Relaxed structures from a DFT study of these cases:
- a 2-atom Al cluster on hydroxylated α-Al2O3(0001), with 15.3 bridging OH per nm²
- a single Al adatom on hydroxylated α-Al2O3(0001), with 15.3 bridging OH per nm²
- a 3-atom Al cluster on hydroxylated α-Al2O3(0001), with 15.3 bridging OH per nm²
- a 4-atom Al cluster on hydroxylated α-Al2O3(0001), with 15.3 bridging OH per nm²
- a 5-atom Al cluster on hydroxylated α-Al2O3(0001), with 15.3 bridging OH per nm²
- a 6-atom Al cluster on hydroxylated α-Al2O3(0001), with 15.3 bridging OH per nm²

They can include metastable forms and reference structures, such as a clean host or a free molecule. Learned potentials proposed many of the starting structures, and made any amorphous part.

A slab (Al52H21O84, net moment 1 μB), relaxed in rev-vdW-DF2 with the first 35 atoms held:
157
Lattice="12.5758 0 0 -6.2879 10.891 0 0 0 26" pbc="T T F"
Al 0.001 0 2
Al 8.085 1.556 2
Al 3.594 3.112 2
Al -0.897 4.668 2
Al 7.187 6.224 2
Al 2.696 7.78 2
Al -1.796 9.336 2
O 11.002 0.59 2.137
O 1.299 1.069 2.137
O 3.871 1.453 2.137
O 6.511 2.146 2.137
O 9.383 2.625 2.137
O -0.621 3.009 2.137
O 2.019 3.702 2.137
O 4.892 4.181 2.137
O 7.464 4.565 2.137
O -2.472 5.258 2.137
O 0.401 5.737 2.137
O 2.972 6.121 2.137
O 5.612 6.814 2.137
O -4.091 7.293 2.137
O -1.519 7.677 2.137
O 1.121 8.369 2.137
O 3.994 8.848 2.137
O 6.565 9.233 2.137
O -3.37 9.925 2.137
O -0.498 10.404 2.137
O 2.074 10.788 2.137
Al 5.39 1.038 3.002
Al 0.899 2.594 3.002
Al 8.984 4.149 3.002
Al 4.492 5.705 3.002
Al 0.001 7.261 3.002
Al -4.49 8.817 3.002
Al 3.594 10.373 3.002
Al 2.695 0.519 3.299
Al 10.779 2.074 3.303
Al 6.29 3.63 3.301
Al 1.799 5.186 3.3
Al -2.695 6.743 3.301
Al 5.392 8.299 3.3
Al 0.898 9.856 3.302
O 4.274 0.066 4.293
O 6.791 0.555 4.298
O 9.596 0.933 4.302
O -0.218 1.625 4.299
O 2.297 2.113 4.294
O 5.109 2.488 4.295
O 7.869 3.178 4.3
O 10.383 3.67 4.303
O 0.618 4.051 4.3
O 3.376 4.734 4.299
O 5.891 5.224 4.294
O 8.706 5.6 4.301
O -1.113 6.289 4.301
O 1.399 6.783 4.305
O 4.21 7.158 4.298
O 6.967 7.845 4.295
O -3.092 8.335 4.293
O -0.28 8.71 4.306
O 2.475 9.4 4.303
O 4.989 9.892 4.299
O -4.776 10.269 4.294
Al 0 0 5.182
Al 8.084 1.557 5.186
Al 3.597 3.108 5.177
Al -0.896 4.668 5.174
Al 7.187 6.222 5.179
Al 2.703 7.779 5.173
Al -1.804 9.336 5.177
Al 5.387 1.038 5.638
Al 0.897 2.587 5.639
Al 8.982 4.148 5.649
Al 4.497 5.699 5.639
Al -0.001 7.269 5.64
Al -4.5 8.822 5.636
Al 3.594 10.377 5.642
O 8.359 0.102 6.519
O 11.187 0.485 6.503
O 1.117 0.961 6.501
O 3.867 1.671 6.498
O 6.7 2.031 6.5
O 9.203 2.515 6.511
O -0.62 3.238 6.5
O 2.205 3.586 6.496
O 4.712 4.068 6.5
O 7.461 4.785 6.502
O -2.275 5.158 6.524
O 0.221 5.648 6.525
O 2.967 6.338 6.497
O 5.795 6.701 6.5
O 8.289 7.185 6.486
O -1.531 7.88 6.505
O 1.317 8.259 6.538
O 3.807 8.744 6.516
O 6.56 9.457 6.499
O -3.187 9.813 6.493
O -0.69 10.289 6.489
Al 2.698 0.51 7.442
Al 6.295 3.623 7.443
Al 1.809 5.164 7.418
Al -2.736 6.75 7.418
Al 0.869 9.861 7.43
Al 10.785 2.075 7.457
Al 5.41 8.298 7.45
Al 12.558 0.026 7.78
Al 8.066 1.573 7.793
Al 3.578 3.115 7.773
Al -0.892 4.668 7.764
Al 7.159 6.239 7.781
Al 2.707 7.777 7.758
Al -1.817 9.352 7.778
O 6.91 0.435 8.63
O 9.614 1.092 8.622
O 5.118 2.636 8.625
O 0.649 4.224 8.627
O 8.717 5.765 8.616
H -0.545 6.943 8.598
O 4.243 7.308 8.612
O -2.97 8.226 8.621
O -0.254 8.845 8.582
O 5.111 9.794 8.642
H 3.134 9.962 8.63
O -4.767 10.419 8.624
H 4.829 0.61 8.711
O -0.414 1.553 8.682
O 2.428 2.001 8.656
H 0.35 2.171 8.73
O 7.662 3.1 8.688
O -2.045 3.585 8.67
H 8.424 3.721 8.733
O 3.204 4.663 8.659
O 6.022 5.111 8.664
H 4.002 5.243 8.673
O -1.239 6.244 8.741
O 6.775 7.773 8.674
H 7.53 8.402 8.704
O -2.217 10.875 8.676
O 1.63 6.667 8.763
O 2.366 9.335 8.761
H 2.232 6.189 9.383
H 2.772 1.747 9.528
H 5.282 2.876 9.548
H 6.37 4.856 9.533
H 5.375 9.558 9.547
H -4.605 10.653 9.549
H 7.068 0.248 9.577
H 9.765 1.22 9.572
H -1.731 3.318 9.551
H 0.783 4.478 9.561
H 8.863 5.97 9.565
H 4.379 7.477 9.56
H -2.818 8.06 9.574
H -0.144 8.905 9.57
Al -1.479 6.256 10.789
Al 2.235 9.376 10.815
Al 0.976 7.111 11.141

A slab (Al52H21O84, net moment 1 μB), relaxed in PBEsol with the first 35 atoms held:
157
Lattice="12.5758 0 0 -6.2879 10.891 0 0 0 26" pbc="T T F"
Al 0.001 0 2
Al 8.085 1.556 2
Al 3.594 3.112 2
Al -0.897 4.668 2
Al 7.187 6.224 2
Al 2.696 7.78 2
Al -1.796 9.336 2
O 11.002 0.59 2.137
O 1.299 1.069 2.137
O 3.871 1.453 2.137
O 6.511 2.146 2.137
O 9.383 2.625 2.137
O -0.621 3.009 2.137
O 2.019 3.702 2.137
O 4.892 4.181 2.137
O 7.464 4.565 2.137
O -2.472 5.258 2.137
O 0.401 5.737 2.137
O 2.972 6.121 2.137
O 5.612 6.814 2.137
O -4.091 7.293 2.137
O -1.519 7.677 2.137
O 1.121 8.369 2.137
O 3.994 8.848 2.137
O 6.565 9.233 2.137
O -3.37 9.925 2.137
O -0.498 10.404 2.137
O 2.074 10.788 2.137
Al 5.39 1.038 3.002
Al 0.899 2.594 3.002
Al 8.984 4.149 3.002
Al 4.492 5.705 3.002
Al 0.001 7.261 3.002
Al -4.49 8.817 3.002
Al 3.594 10.373 3.002
Al 2.692 0.519 3.294
Al 10.784 2.073 3.294
Al 6.288 3.631 3.284
Al 1.795 5.19 3.293
Al -2.693 6.741 3.293
Al 5.389 8.303 3.295
Al 0.9 9.851 3.293
O 4.274 0.061 4.292
O 6.786 0.547 4.279
O 9.607 0.932 4.287
O -0.216 1.629 4.296
O 2.293 2.115 4.284
O 5.106 2.486 4.281
O 7.872 3.175 4.285
O 10.384 3.67 4.291
O 0.617 4.05 4.292
O 3.372 4.739 4.28
O 5.889 5.225 4.285
O 8.701 5.599 4.286
O -1.117 6.293 4.295
O 1.397 6.783 4.291
O 4.207 7.157 4.29
O 6.968 7.849 4.289
O -3.095 8.332 4.296
O -0.287 8.707 4.292
O 2.481 9.403 4.293
O 4.998 9.896 4.292
O -4.77 10.269 4.293
Al 8.094 1.539 5.145
Al 3.583 3.111 5.143
Al 0.006 0.008 5.185
Al -0.891 4.672 5.174
Al 7.186 6.232 5.156
Al 2.689 7.786 5.18
Al -1.799 9.327 5.168
Al 5.379 1.007 5.609
Al 0.892 2.604 5.641
Al 9.001 4.137 5.609
Al 4.471 5.726 5.608
Al 0 7.268 5.633
Al -4.492 8.825 5.63
Al 3.611 10.368 5.639
O 6.709 2.02 6.426
O 4.686 4.077 6.443
O 8.365 0.116 6.476
O 11.196 0.48 6.502
O 1.12 0.973 6.489
O 3.867 1.678 6.468
O 9.199 2.517 6.494
O -0.62 3.253 6.499
O 2.201 3.613 6.493
O 7.458 4.78 6.453
O -2.296 5.147 6.482
O 0.204 5.649 6.505
O 2.971 6.343 6.487
O 5.794 6.683 6.492
O 8.278 7.176 6.487
O -1.536 7.89 6.515
O 1.307 8.259 6.498
O 3.833 8.734 6.486
O 6.577 9.453 6.492
O -3.18 9.819 6.501
O -0.674 10.27 6.482
Al 6.279 3.609 7.206
Al 1.794 5.218 7.45
Al -2.747 6.718 7.4
Al 5.428 8.31 7.441
Al 0.923 9.846 7.438
Al 2.69 0.542 7.451
Al 10.803 2.078 7.453
Al 8.099 1.542 7.726
Al 3.571 3.116 7.72
Al -1.802 9.349 7.741
Al 0.01 0.025 7.789
Al -0.926 4.709 7.765
Al 7.112 6.176 7.758
Al 2.751 7.789 7.772
H 5.318 1.64 8.529
O 5.204 2.637 8.528
O 4.14 0.013 8.585
O 6.908 0.474 8.568
O 9.608 1.107 8.617
O 2.465 2.032 8.632
O 7.642 3.138 8.6
O 10.502 3.58 8.636
O 3.279 4.672 8.602
O 8.659 5.712 8.575
O 4.298 7.306 8.591
O -3.047 8.27 8.65
O 2.277 9.312 8.639
O -0.408 1.566 8.653
H 0.362 2.174 8.73
H 8.419 3.764 8.652
O 0.611 4.289 8.665
O 5.999 4.967 8.659
H 5.054 5.3 8.691
O -1.421 6.232 8.675
O 1.654 6.667 8.696
H -0.82 7.004 8.736
O 6.773 7.694 8.681
H 7.66 8.113 8.712
O -0.285 8.805 8.671
O 5.174 9.774 8.652
H 2.993 9.981 8.738
O -4.735 10.559 8.675
H 0.848 7.205 8.822
H -4.336 9.693 8.875
H -1.746 3.31 9.51
H 3.062 4.602 9.548
H 0.7 4.732 9.525
H 8.821 5.841 9.522
H 4.397 7.517 9.53
H -2.725 7.977 9.521
H -0.141 9.222 9.543
H 5.533 9.534 9.522
H 4.11 0.161 9.566
H 6.869 0.512 9.561
H 9.672 1.319 9.563
H 2.7 1.799 9.557
Al 6.266 3.381 10.008
Al 4.952 1.736 11.616
Al 6.926 2.967 12.441

A slab (Al52H21O84, net moment 1 μB), relaxed in rev-vdW-DF2 with the first 35 atoms held:
157
Lattice="12.5758 0 0 -6.2879 10.891 0 0 0 26" pbc="T T F"
Al 0.001 0 2
Al 8.085 1.556 2
Al 3.594 3.112 2
Al -0.897 4.668 2
Al 7.187 6.224 2
Al 2.696 7.78 2
Al -1.796 9.336 2
O 11.002 0.59 2.137
O 1.299 1.069 2.137
O 3.871 1.453 2.137
O 6.511 2.146 2.137
O 9.383 2.625 2.137
O -0.621 3.009 2.137
O 2.019 3.702 2.137
O 4.892 4.181 2.137
O 7.464 4.565 2.137
O -2.472 5.258 2.137
O 0.401 5.737 2.137
O 2.972 6.121 2.137
O 5.612 6.814 2.137
O -4.091 7.293 2.137
O -1.519 7.677 2.137
O 1.121 8.369 2.137
O 3.994 8.848 2.137
O 6.565 9.233 2.137
O -3.37 9.925 2.137
O -0.498 10.404 2.137
O 2.074 10.788 2.137
Al 5.39 1.038 3.002
Al 0.899 2.594 3.002
Al 8.984 4.149 3.002
Al 4.492 5.705 3.002
Al 0.001 7.261 3.002
Al -4.49 8.817 3.002
Al 3.594 10.373 3.002
Al 2.692 0.519 3.302
Al 10.784 2.073 3.302
Al 6.289 3.631 3.292
Al 1.795 5.19 3.302
Al -2.693 6.741 3.301
Al 5.389 8.302 3.304
Al 0.9 9.851 3.301
O 4.273 0.061 4.302
O 6.788 0.547 4.289
O 9.606 0.933 4.296
O -0.217 1.628 4.305
O 2.295 2.115 4.294
O 5.106 2.488 4.29
O 7.871 3.174 4.295
O 10.386 3.67 4.3
O 0.617 4.051 4.302
O 3.372 4.737 4.29
O 5.891 5.225 4.294
O 8.701 5.601 4.296
O -1.117 6.292 4.305
O 1.398 6.783 4.302
O 4.207 7.159 4.301
O 6.967 7.848 4.299
O -3.093 8.333 4.305
O -0.286 8.709 4.303
O 2.48 9.402 4.302
O 4.999 9.895 4.302
O -4.77 10.27 4.303
Al 0.006 0.008 5.199
Al 8.093 1.54 5.161
Al 3.584 3.111 5.159
Al -0.891 4.672 5.189
Al 7.187 6.232 5.17
Al 2.688 7.785 5.195
Al -1.798 9.326 5.183
Al 5.379 1.008 5.625
Al 9.002 4.138 5.625
Al 4.472 5.726 5.625
Al -4.492 8.825 5.647
Al 0.893 2.603 5.656
Al 0.001 7.267 5.65
Al 3.611 10.368 5.654
O 6.706 2.021 6.45
O 8.365 0.115 6.496
O 11.196 0.481 6.519
O 1.121 0.973 6.509
O 3.868 1.675 6.49
O 9.199 2.518 6.514
O -0.621 3.249 6.518
O 2.201 3.613 6.511
O 4.689 4.077 6.464
O 7.46 4.777 6.474
O -2.297 5.149 6.502
O 0.207 5.648 6.526
O 2.971 6.342 6.508
O 5.794 6.685 6.512
O 8.282 7.179 6.507
O -1.533 7.889 6.536
O 1.305 8.261 6.519
O 3.833 8.735 6.508
O 6.577 9.45 6.515
O -3.181 9.819 6.521
O -0.673 10.274 6.505
Al 6.28 3.61 7.237
Al -2.743 6.72 7.429
Al 2.691 0.54 7.472
Al 10.802 2.077 7.474
Al 1.795 5.214 7.476
Al 5.426 8.31 7.466
Al 0.923 9.847 7.465
Al 3.572 3.116 7.748
Al 0.008 0.025 7.816
Al 8.1 1.544 7.755
Al -0.925 4.705 7.79
Al 7.119 6.18 7.783
Al 2.748 7.787 7.799
Al -1.799 9.35 7.77
O 4.141 0.016 8.617
O 6.913 0.476 8.602
O 9.612 1.105 8.639
H 5.307 1.65 8.575
O 5.199 2.643 8.569
O 7.642 3.133 8.636
O 3.274 4.669 8.63
O 8.662 5.721 8.607
O 4.295 7.305 8.621
O -0.41 1.565 8.681
O 2.463 2.033 8.655
O 10.494 3.581 8.659
H 8.423 3.748 8.691
O 0.61 4.277 8.689
O 6.004 4.977 8.684
H 5.071 5.325 8.724
O -1.413 6.223 8.705
O 1.662 6.662 8.729
O 6.77 7.694 8.711
O -3.032 8.271 8.686
O -0.282 8.818 8.703
O 2.281 9.311 8.671
O 5.167 9.778 8.679
O -4.739 10.564 8.705
H 0.352 2.176 8.771
H -0.806 6.984 8.779
H 7.646 8.124 8.763
H 3.002 9.969 8.776
H 0.86 7.184 8.907
H -4.355 9.707 8.949
H 4.073 0.128 9.596
H 6.905 0.486 9.594
H 9.703 1.288 9.588
H 2.655 1.811 9.59
H -1.792 3.335 9.554
H 3.062 4.625 9.58
H 0.697 4.673 9.571
H 8.81 5.844 9.558
H 4.39 7.497 9.566
H -2.719 7.989 9.564
H -0.149 9.223 9.582
H 5.491 9.555 9.567
Al 6.261 3.395 10.071
Al 4.9 1.785 11.719
Al 6.964 2.947 12.5

A slab (Al53H21O84), relaxed in r2SCAN+rVV10 with the first 35 atoms held:
158
Lattice="12.5758 0 0 -6.2879 10.891 0 0 0 26" pbc="T T F"
Al 0.001 0 2
Al 8.085 1.556 2
Al 3.594 3.112 2
Al -0.897 4.668 2
Al 7.187 6.224 2
Al 2.696 7.78 2
Al -1.796 9.336 2
O 11.002 0.59 2.137
O 1.299 1.069 2.137
O 3.871 1.453 2.137
O 6.511 2.146 2.137
O 9.383 2.625 2.137
O -0.621 3.009 2.137
O 2.019 3.702 2.137
O 4.892 4.181 2.137
O 7.464 4.565 2.137
O -2.472 5.258 2.137
O 0.401 5.737 2.137
O 2.972 6.121 2.137
O 5.612 6.814 2.137
O -4.091 7.293 2.137
O -1.519 7.677 2.137
O 1.121 8.369 2.137
O 3.994 8.848 2.137
O 6.565 9.233 2.137
O -3.37 9.925 2.137
O -0.498 10.404 2.137
O 2.074 10.788 2.137
Al 5.39 1.038 3.002
Al 0.899 2.594 3.002
Al 8.984 4.149 3.002
Al 4.492 5.705 3.002
Al 0.001 7.261 3.002
Al -4.49 8.817 3.002
Al 3.594 10.373 3.002
Al 2.696 0.519 3.282
Al 10.781 2.073 3.28
Al 6.288 3.631 3.281
Al 1.799 5.187 3.281
Al -2.694 6.744 3.28
Al 5.389 8.299 3.279
Al 0.899 9.854 3.285
O 4.279 0.067 4.283
O 6.789 0.563 4.288
O 9.598 0.933 4.278
O -0.213 1.62 4.276
O 2.3 2.114 4.277
O 5.111 2.488 4.285
O 7.869 3.174 4.279
O 10.38 3.672 4.279
O 0.617 4.048 4.276
O 3.377 4.732 4.278
O 5.889 5.226 4.271
O 8.699 5.597 4.28
O -1.112 6.289 4.28
O 1.396 6.781 4.283
O 4.203 7.155 4.277
O 6.968 7.846 4.268
O -3.088 8.338 4.279
O -0.286 8.711 4.286
O 2.477 9.401 4.281
O 4.991 9.893 4.274
O -4.773 10.267 4.277
Al 8.092 1.557 5.148
Al -0.892 4.665 5.137
Al 7.178 6.226 5.138
Al 3.594 3.11 5.153
Al 2.694 7.779 5.157
Al -1.797 9.339 5.159
Al 6.288 10.888 5.151
Al 5.394 1.038 5.624
Al 0.905 2.585 5.612
Al 8.983 4.153 5.608
Al 4.48 5.709 5.608
Al 0.001 7.261 5.617
Al -4.497 8.826 5.606
Al 3.593 10.367 5.612
O -0.623 3.226 6.439
O 5.792 6.702 6.449
O 8.282 7.185 6.431
O 8.358 0.12 6.464
O 11.189 0.474 6.455
O 1.122 0.957 6.462
O 3.877 1.674 6.471
O 6.706 2.047 6.504
O 9.191 2.518 6.468
O 2.208 3.582 6.466
O 4.7 4.075 6.455
O 7.453 4.77 6.458
O -2.269 5.166 6.465
O 0.21 5.633 6.491
O 2.965 6.342 6.466
O -1.518 7.877 6.488
O 1.303 8.257 6.471
O 3.803 8.738 6.463
O 6.562 9.454 6.457
O -3.177 9.809 6.463
O -0.679 10.293 6.477
Al -2.74 6.751 7.349
Al 2.703 0.51 7.401
Al 10.795 2.053 7.393
Al 6.258 3.648 7.372
Al 1.813 5.176 7.404
Al 5.385 8.297 7.39
Al 0.902 9.847 7.408
Al 12.563 0.012 7.723
Al 8.089 1.547 7.716
Al 3.579 3.122 7.731
Al -0.889 4.642 7.689
Al 7.154 6.251 7.706
Al 2.67 7.794 7.733
Al -1.81 9.344 7.743
O 10.514 3.56 8.513
H 8.546 3.748 8.476
O 0.638 4.187 8.546
O 8.715 5.768 8.48
O 6.949 0.465 8.621
O 9.62 1.096 8.566
O -0.419 1.531 8.604
O 2.459 1.993 8.611
O 5.144 2.679 8.577
O 3.177 4.647 8.621
O 6.036 5.116 8.568
H 3.92 5.273 8.646
O 1.531 6.662 8.606
O 4.212 7.317 8.564
O 6.755 7.763 8.604
O -2.947 8.195 8.559
H 7.495 8.391 8.643
O -0.269 8.874 8.579
O 2.272 9.32 8.623
O 5.134 9.779 8.591
O -4.763 10.425 8.569
O -2.219 10.863 8.633
H 4.824 0.583 8.682
H 0.318 2.159 8.665
O 7.797 3.144 8.702
H -0.502 6.774 8.716
H 3.028 9.93 8.662
O -1.261 6.146 8.782
H 7.29 0.195 9.479
H 9.818 1.299 9.487
H 2.801 1.734 9.47
H 5.264 2.92 9.502
H 10.604 3.393 9.466
H 0.783 4.303 9.488
H 6.211 4.99 9.51
H 8.814 5.821 9.455
H 1.847 6.402 9.475
H 4.388 7.533 9.48
H -2.891 8.007 9.502
H -0.118 9.078 9.503
H 5.46 9.531 9.459
H -4.61 10.664 9.483
Al 7.855 3.304 10.687
Al -1.624 5.835 10.693
Al 10.184 3.605 11.928
Al 8.618 5.622 11.897

A slab (Al53H21O84), relaxed in r2SCAN+rVV10 with the first 35 atoms held:
158
Lattice="12.5758 0 0 -6.2879 10.891 0 0 0 26" pbc="T T F"
Al 0.001 0 2
Al 8.085 1.556 2
Al 3.594 3.112 2
Al -0.897 4.668 2
Al 7.187 6.224 2
Al 2.696 7.78 2
Al -1.796 9.336 2
O 11.002 0.59 2.137
O 1.299 1.069 2.137
O 3.871 1.453 2.137
O 6.511 2.146 2.137
O 9.383 2.625 2.137
O -0.621 3.009 2.137
O 2.019 3.702 2.137
O 4.892 4.181 2.137
O 7.464 4.565 2.137
O -2.472 5.258 2.137
O 0.401 5.737 2.137
O 2.972 6.121 2.137
O 5.612 6.814 2.137
O -4.091 7.293 2.137
O -1.519 7.677 2.137
O 1.121 8.369 2.137
O 3.994 8.848 2.137
O 6.565 9.233 2.137
O -3.37 9.925 2.137
O -0.498 10.404 2.137
O 2.074 10.788 2.137
Al 5.39 1.038 3.002
Al 0.899 2.594 3.002
Al 8.984 4.149 3.002
Al 4.492 5.705 3.002
Al 0.001 7.261 3.002
Al -4.49 8.817 3.002
Al 3.594 10.373 3.002
Al 2.698 0.519 3.281
Al 10.779 2.078 3.279
Al 6.288 3.632 3.28
Al 1.798 5.186 3.283
Al -2.694 6.743 3.283
Al 5.391 8.295 3.281
Al 0.897 9.853 3.281
O 4.277 0.063 4.279
O 6.793 0.555 4.277
O 9.596 0.932 4.28
O -0.217 1.621 4.279
O 2.297 2.112 4.278
O 5.106 2.485 4.276
O 7.869 3.181 4.274
O 10.384 3.67 4.28
O 0.615 4.043 4.279
O 3.378 4.73 4.28
O 5.889 5.226 4.276
O 8.698 5.602 4.278
O -1.112 6.29 4.281
O 1.399 6.783 4.282
O 4.206 7.157 4.279
O 6.968 7.847 4.281
O -3.093 8.338 4.279
O -0.281 8.71 4.282
O 2.478 9.402 4.282
O 4.988 9.9 4.284
O -4.774 10.269 4.277
Al 0.007 0.002 5.134
Al 8.081 1.562 5.138
Al 2.696 7.778 5.148
Al 3.598 3.106 5.157
Al -0.896 4.671 5.157
Al 7.184 6.222 5.157
Al -1.796 9.331 5.157
Al 5.385 1.033 5.614
Al 0.907 2.595 5.606
Al 8.978 4.165 5.612
Al 4.489 5.693 5.613
Al -0.003 7.258 5.621
Al -4.491 8.814 5.616
Al 3.592 10.374 5.602
O 6.701 2.033 6.446
O 6.543 9.461 6.449
O 8.377 0.104 6.486
O 11.173 0.515 6.484
O 1.108 0.962 6.469
O 3.868 1.668 6.464
O 9.191 2.515 6.453
O -0.611 3.23 6.462
O 2.209 3.58 6.464
O 4.71 4.065 6.463
O 7.46 4.791 6.461
O -2.282 5.152 6.461
O 0.219 5.625 6.471
O 2.961 6.327 6.461
O 5.79 6.698 6.46
O 8.295 7.187 6.467
O -1.518 7.899 6.469
O 1.307 8.257 6.487
O 3.792 8.738 6.465
O -3.187 9.811 6.466
O -0.679 10.292 6.461
Al 2.708 0.505 7.413
Al 10.773 2.14 7.351
Al 6.294 3.632 7.395
Al 1.797 5.151 7.409
Al -2.696 6.744 7.407
Al 5.377 8.281 7.382
Al 0.889 9.852 7.4
Al 0.006 0.004 7.68
Al 8.05 1.567 7.696
Al 3.585 3.115 7.733
Al -0.914 4.705 7.742
Al 7.161 6.256 7.736
Al 2.658 7.719 7.712
Al -1.806 9.348 7.734
H 3.235 9.646 8.53
O 5.034 9.853 8.517
H 10.027 0.301 8.596
O 6.954 0.433 8.572
O 2.433 1.992 8.591
H 0.382 2.161 8.613
O 5.13 2.645 8.559
O 7.681 3.083 8.602
O -2.057 3.562 8.55
H 8.421 3.713 8.637
O 0.618 4.183 8.564
O 3.172 4.632 8.623
O 6.037 5.112 8.598
O 8.699 5.778 8.57
O -1.327 6.213 8.632
O 1.53 6.636 8.61
O 4.212 7.332 8.562
O 6.731 7.793 8.6
O -2.945 8.23 8.601
O -0.253 8.892 8.587
O -4.783 10.418 8.559
O -2.215 10.868 8.621
H 4.815 0.603 8.66
O 9.619 1.183 8.661
O -0.371 1.53 8.679
H 3.922 5.247 8.672
H -0.582 6.833 8.689
H 7.471 8.418 8.666
O 2.346 9.273 8.684
H 7.207 0.292 9.508
H 2.692 1.751 9.485
H 5.313 2.817 9.483
H 10.656 3.316 9.484
H 0.775 4.352 9.495
H 6.351 4.868 9.472
H 8.883 5.957 9.492
H 1.846 6.407 9.489
H 4.362 7.54 9.491
H -2.639 7.986 9.477
H -0.13 9.159 9.505
H 5.186 9.715 9.476
H -4.685 10.584 9.502
Al 9.389 1.274 10.749
Al -0.598 1.357 10.793
Al 2.447 9.586 10.908
Al 4.866 9.983 11.915

A slab (Al53H21O84), relaxed in r2SCAN+rVV10 with the first 35 atoms held:
158
Lattice="12.5758 0 0 -6.2879 10.891 0 0 0 26" pbc="T T F"
Al 0.001 0 2
Al 8.085 1.556 2
Al 3.594 3.112 2
Al -0.897 4.668 2
Al 7.187 6.224 2
Al 2.696 7.78 2
Al -1.796 9.336 2
O 11.002 0.59 2.137
O 1.299 1.069 2.137
O 3.871 1.453 2.137
O 6.511 2.146 2.137
O 9.383 2.625 2.137
O -0.621 3.009 2.137
O 2.019 3.702 2.137
O 4.892 4.181 2.137
O 7.464 4.565 2.137
O -2.472 5.258 2.137
O 0.401 5.737 2.137
O 2.972 6.121 2.137
O 5.612 6.814 2.137
O -4.091 7.293 2.137
O -1.519 7.677 2.137
O 1.121 8.369 2.137
O 3.994 8.848 2.137
O 6.565 9.233 2.137
O -3.37 9.925 2.137
O -0.498 10.404 2.137
O 2.074 10.788 2.137
Al 5.39 1.038 3.002
Al 0.899 2.594 3.002
Al 8.984 4.149 3.002
Al 4.492 5.705 3.002
Al 0.001 7.261 3.002
Al -4.49 8.817 3.002
Al 3.594 10.373 3.002
Al 2.691 0.518 3.282
Al 10.785 2.073 3.283
Al 6.288 3.631 3.271
Al 1.795 5.19 3.282
Al -2.692 6.742 3.282
Al 5.389 8.303 3.283
Al 0.9 9.85 3.281
O 4.275 0.06 4.283
O 6.787 0.551 4.271
O 9.605 0.934 4.277
O -0.214 1.626 4.286
O 2.296 2.115 4.274
O 5.105 2.486 4.274
O 7.872 3.173 4.28
O 10.384 3.671 4.284
O 0.615 4.049 4.281
O 3.375 4.737 4.269
O 5.893 5.227 4.274
O 8.699 5.599 4.277
O -1.116 6.29 4.285
O 1.397 6.785 4.28
O 4.206 7.158 4.281
O 6.968 7.848 4.28
O -3.094 8.335 4.286
O -0.289 8.707 4.281
O 2.482 9.402 4.282
O 4.999 9.898 4.283
O -4.772 10.268 4.284
Al 8.095 1.537 5.135
Al 3.58 3.112 5.131
Al 7.187 6.235 5.138
Al 0.006 0.008 5.173
Al -0.889 4.672 5.165
Al 2.687 7.786 5.167
Al -1.798 9.325 5.157
Al 5.375 1.004 5.596
Al 0.893 2.602 5.629
Al 9.007 4.141 5.597
Al 4.468 5.731 5.595
Al 0.001 7.265 5.622
Al -4.49 8.827 5.62
Al 3.612 10.368 5.626
O 6.707 2.016 6.42
O 4.69 4.079 6.419
O 7.462 4.777 6.438
O 8.368 0.119 6.455
O 11.196 0.481 6.479
O 1.12 0.971 6.473
O 3.875 1.679 6.46
O 9.191 2.523 6.485
O -0.621 3.249 6.478
O 2.206 3.611 6.461
O -2.295 5.149 6.466
O 0.207 5.645 6.486
O 2.97 6.346 6.463
O 5.797 6.681 6.473
O 8.283 7.177 6.468
O -1.532 7.89 6.492
O 1.305 8.261 6.473
O 3.83 8.736 6.468
O 6.577 9.451 6.477
O -3.18 9.819 6.484
O -0.677 10.274 6.46
Al 6.276 3.61 7.152
Al 2.693 0.539 7.436
Al 10.802 2.081 7.426
Al 1.798 5.214 7.434
Al -2.736 6.723 7.388
Al 5.421 8.312 7.42
Al 0.918 9.843 7.41
Al 8.101 1.541 7.708
Al 3.565 3.124 7.695
Al -0.918 4.707 7.745
Al 7.133 6.195 7.72
Al 2.742 7.786 7.746
Al -1.797 9.347 7.72
Al 0.006 0.026 7.763
O 6.925 0.469 8.538
H 5.307 1.69 8.544
O 5.205 2.671 8.523
O 4.131 0.004 8.562
O 9.608 1.127 8.585
O -0.42 1.559 8.621
O 2.476 2.03 8.586
O 7.63 3.134 8.609
O 10.506 3.583 8.601
O 0.615 4.274 8.615
O 3.266 4.669 8.556
O 6.002 4.99 8.616
H 5.08 5.344 8.647
O 8.657 5.733 8.554
O -1.409 6.219 8.64
O 4.289 7.318 8.558
O 6.764 7.694 8.643
O -3.014 8.261 8.623
O -0.283 8.844 8.639
O 2.277 9.309 8.602
O 5.171 9.78 8.616
O -4.747 10.571 8.648
H 0.328 2.171 8.707
H 8.411 3.73 8.654
O 1.67 6.661 8.66
H -0.803 6.966 8.718
H 7.622 8.133 8.701
H 3 9.948 8.703
H 0.882 7.156 8.899
H -4.372 9.734 8.928
H 4.106 0.078 9.535
H 6.971 0.329 9.507
H 9.732 1.267 9.525
H 2.6 1.877 9.533
H -1.793 3.347 9.491
H 0.755 4.563 9.521
H 3.099 4.639 9.518
H 8.796 5.847 9.498
H 4.377 7.454 9.503
H -2.708 7.992 9.496
H -0.187 9.242 9.521
H 5.465 9.557 9.502
Al 6.247 3.534 9.916
Al 5.687 1.174 11.571
Al 4.211 3.449 11.757
Al 6.744 3.437 12.355
